Relaxed structures: Ag(001) on Nb2O5(111) (B-type pentoxide structure)

The metal film is strained to fit the substrate, and the learned potential PET-MAD placed it. DFT then relaxed the substrate's upper half and the film's two nearest planes, with the rest of the film rigid.

The substrate's slab alone (24 Nb and 60 O atoms), relaxed in r2SCAN+rVV10:
84
Lattice="6.8354 0 0 -0.7719 14.7427 0 0 0 28.6277" pbc="T T F"
O 2.577 1.034 5.5
O 2.191 8.405 5.5
O -0.003 7.089 5.931
O -0.389 14.46 5.931
O 2.406 4.895 5.97
O 2.02 12.266 5.97
O 0.567 2.934 6.226
O 0.181 10.305 6.226
Nb 2.459 2.632 6.434
O 4.447 2.813 6.386
Nb 2.073 10.003 6.434
O 4.061 10.184 6.386
Nb 2.106 6.618 6.453
Nb 1.72 13.99 6.453
O 3.912 7.046 7.075
O 3.526 14.417 7.075
O 5.759 5.018 7.196
O 5.373 12.39 7.196
Nb 5.933 3.211 7.415
Nb 5.808 6.946 7.417
Nb 5.547 10.582 7.415
Nb 5.422 14.318 7.417
O 1.11 6.429 7.998
O 0.724 13.801 7.998
O 2.33 2.026 8.12
O 1.944 9.398 8.12
O 6.578 1.318 8.31
O 6.192 8.69 8.31
O 0.539 3.811 9.027
O 0.153 11.182 9.027
O 4.784 3.158 9.089
O 4.398 10.53 9.089
O 5.743 6.174 9.511
O 5.357 13.545 9.511
Nb 0.945 5.501 9.843
O 2.858 5.498 9.834
Nb 0.559 12.872 9.843
O 2.472 12.87 9.834
Nb 1.108 1.869 9.9
Nb 0.722 9.241 9.9
O 1.449 0.139 10.266
O 1.063 7.511 10.266
O 4.326 0.739 10.394
O 3.94 8.11 10.394
O 2.54 2.74 10.818
Nb 4.466 2.767 10.797
Nb 4.309 6.381 10.761
O 2.154 10.111 10.818
Nb 4.079 10.138 10.798
Nb 3.923 13.752 10.761
O 6.453 2.145 11.059
O 6.067 9.516 11.059
O 0.552 5.083 11.577
O 0.165 12.455 11.577
O 4.824 4.436 11.659
O 4.438 11.808 11.659
O 5.582 6.906 12.324
O 5.196 14.278 12.324
O 2.988 6.212 12.496
O 2.602 13.584 12.495
O 4.384 1.836 12.811
O 3.999 9.208 12.81
O 1.5 1.317 13.062
O 1.113 8.686 13.064
Nb 6.373 1.261 13.239
Nb 5.986 8.632 13.239
Nb 6.26 5.026 13.27
Nb 5.873 12.397 13.27
O 6.451 3.247 13.585
O 6.066 10.618 13.584
Nb 2.969 1.806 14.021
Nb 2.585 9.172 14.022
Nb 2.87 5.744 14.195
Nb 2.483 13.119 14.195
O 0.882 5.63 14.264
O 0.497 13.001 14.263
O 4.729 5.361 14.413
O 4.342 12.732 14.412
O 2.744 3.56 14.535
O 2.359 10.925 14.54
O 6.152 0.814 14.875
O 5.759 8.187 14.875
O 3.214 0.165 15.004
O 2.827 7.532 15.005

The substrate's slab alone (24 Nb and 60 O atoms), relaxed in r2SCAN+rVV10:
84
Lattice="6.8354 0 0 -0.7719 14.7427 0 0 0 28.6277" pbc="T T F"
O 2.577 1.034 5.5
O 2.191 8.405 5.5
O -0.003 7.089 5.931
O -0.389 14.46 5.931
O 2.406 4.895 5.97
O 2.02 12.266 5.97
O 0.567 2.934 6.226
O 0.181 10.305 6.226
Nb 2.459 2.632 6.434
O 4.447 2.813 6.386
Nb 2.073 10.003 6.434
O 4.061 10.184 6.386
Nb 2.106 6.618 6.453
Nb 1.72 13.99 6.453
O 3.912 7.046 7.075
O 3.526 14.417 7.075
O 5.759 5.018 7.196
O 5.373 12.39 7.196
Nb 5.933 3.211 7.415
Nb 5.808 6.946 7.417
Nb 5.547 10.582 7.415
Nb 5.422 14.318 7.417
O 1.11 6.429 7.998
O 0.724 13.801 7.998
O 2.33 2.026 8.12
O 1.944 9.398 8.12
O 6.578 1.318 8.31
O 6.192 8.69 8.31
O 0.539 3.811 9.027
O 0.153 11.182 9.027
O 4.784 3.158 9.089
O 4.398 10.53 9.089
O 5.743 6.174 9.511
O 5.357 13.545 9.511
Nb 0.945 5.501 9.843
O 2.858 5.498 9.834
Nb 0.559 12.872 9.843
O 2.472 12.87 9.834
Nb 1.108 1.869 9.9
Nb 0.722 9.241 9.9
O 1.449 0.139 10.266
O 1.063 7.511 10.266
O 4.326 0.739 10.394
O 3.94 8.11 10.394
O 2.508 2.763 10.799
Nb 4.433 2.79 10.805
Nb 4.301 6.391 10.778
O 2.122 10.134 10.799
Nb 4.047 10.161 10.805
Nb 3.915 13.762 10.778
O 6.468 2.093 11.146
O 6.082 9.465 11.146
O 4.844 4.451 11.64
O 0.597 5.1 11.578
O 4.458 11.823 11.64
O 0.211 12.471 11.578
O 5.647 6.942 12.351
O 5.261 14.313 12.351
O 3.058 6.23 12.551
O 2.672 13.601 12.551
O 4.264 1.844 12.651
O 3.878 9.215 12.651
Nb 6.413 1.336 13.232
Nb 6.027 8.707 13.232
Nb 6.306 5.068 13.257
Nb 5.92 12.44 13.257
O 6.466 3.256 13.471
O 6.08 10.627 13.471
O 1.468 1.226 13.579
O 1.082 8.597 13.579
Nb 3.279 1.651 14.197
Nb 2.94 5.636 14.238
Nb 2.893 9.023 14.197
Nb 2.554 13.007 14.238
O 0.944 5.466 14.293
O 0.558 12.837 14.293
O 4.829 5.341 14.443
O 4.443 12.713 14.443
O 5.387 1.184 14.714
O 2.982 3.377 14.685
O 5.001 8.555 14.714
O 2.596 10.748 14.685
O 2.814 7.244 15.16
O 2.428 14.615 15.16

The strained film alone (48 Ag atoms), relaxed in r2SCAN+rVV10:
48
Lattice="6.8354 0 0 -0.7719 14.7427 0 0 0 28.6277" pbc="T T F"
Ag 0.601 0.904 17.083
Ag 3.385 2.133 17.083
Ag 6.169 3.361 17.083
Ag 2.117 4.59 17.083
Ag 4.901 5.819 17.083
Ag 0.849 7.047 17.083
Ag 3.633 8.276 17.083
Ag -0.419 9.504 17.083
Ag 2.365 10.733 17.083
Ag 5.149 11.961 17.083
Ag 1.097 13.19 17.083
Ag 3.881 14.418 17.083
Ag 2.628 0.29 19.075
Ag 5.411 1.519 19.075
Ag 1.36 2.747 19.075
Ag 4.144 3.976 19.075
Ag 0.092 5.204 19.075
Ag 2.876 6.433 19.075
Ag 5.659 7.662 19.075
Ag 1.608 8.89 19.075
Ag 4.391 10.119 19.075
Ag 0.34 11.347 19.075
Ag 3.124 12.576 19.075
Ag 5.907 13.804 19.075
Ag 0.604 0.906 21.101
Ag 3.388 2.135 21.101
Ag 6.171 3.363 21.101
Ag 2.12 4.592 21.101
Ag 4.903 5.82 21.101
Ag 0.852 7.049 21.101
Ag 3.636 8.277 21.101
Ag -0.416 9.506 21.101
Ag 2.368 10.735 21.101
Ag 5.151 11.963 21.101
Ag 1.1 13.192 21.101
Ag 3.884 14.42 21.101
Ag 2.63 0.292 23.138
Ag 5.413 1.52 23.138
Ag 1.362 2.749 23.138
Ag 4.146 3.977 23.138
Ag 0.094 5.206 23.138
Ag 2.878 6.434 23.138
Ag 5.661 7.663 23.138
Ag 1.61 8.892 23.138
Ag 4.394 10.12 23.138
Ag 0.342 11.349 23.138
Ag 3.126 12.577 23.138
Ag 5.909 13.806 23.138
